Relaxed structures: P2/c InNbO4(110) on F-43m SiC(110)

1 cell of InNbO4(110) on 3 of SiC(110), with [001] along [1-1-2]; the film is strained by +3.6% and −0.2% in the plane and −1.5% along its normal. The learned potential PET-MAD placed the film on the substrate, for up to three pairs of terminations. DFT then relaxed up to 6 Å on each side of the interface, with the rest of the substrate held and the rest of the film rigid, and the same atoms of each slab alone.

The strained slab of P2/c InNbO4(110) alone (10 In, 10 Nb and 40 O atoms), relaxed in r2SCAN+rVV10:
60
Lattice="3.0762 4.3503 0 -6.1523 4.3503 0 0 0 32" pbc="T T F"
O 0.467 0.985 6.881
O -2.541 3.729 6.954
In -0.984 2.409 7.531
Nb -4.247 4.309 7.599
O -1.849 7.049 8.035
O 0.574 3.61 8.156
O -3.952 5.231 9.199
O -1.894 1.704 9.293
Nb 0.933 4.123 9.873
In -2.182 6.264 9.93
O -1.216 4.403 10.118
O -3.372 8.134 10.107
O 0.259 2.534 10.887
O -3.743 3.127 10.937
Nb -1.888 2.825 11.118
In -4.99 4.99 11.157
O 0.993 5.273 11.684
O -3.143 5.925 11.848
O -1.556 3.511 12.845
O -5.663 4.204 12.999
In 0.318 4.452 13.523
Nb -2.746 6.622 13.556
O -0.903 6.29 13.734
O 1.245 2.569 13.772
O -1.278 1.339 14.604
O -3.43 5.058 14.568
Nb 0.565 1.004 14.783
In -2.501 3.176 14.817
O -2.675 7.771 15.34
O -0.627 4.119 15.494
O 0.953 1.672 16.506
O -3.154 2.366 16.659
Nb -0.237 4.784 17.216
In -3.326 6.963 17.183
O 1.606 4.451 17.394
O -2.399 5.08 17.432
O -0.921 3.219 18.228
O -4.922 3.851 18.264
Nb -3.078 3.516 18.443
In 0.008 1.338 18.477
O -0.167 5.933 19
O -4.27 6.63 19.154
O -2.679 4.215 20.154
O -0.657 0.516 20.312
In -0.832 5.147 20.834
Nb -3.931 7.313 20.878
O 0.066 3.257 21.113
O -2.078 7.012 21.069
O -2.461 2.006 21.888
O -4.611 5.74 21.877
Nb -0.614 1.668 22.121
In -3.647 3.885 22.064
O 2.213 4.086 22.703
O -1.877 4.914 22.792
O -0.257 2.178 23.838
O -3.965 3.102 23.959
Nb -1.577 5.843 24.388
In 1.303 3.383 24.453
O -3.28 6.436 25.038
O -0.141 4.814 25.102
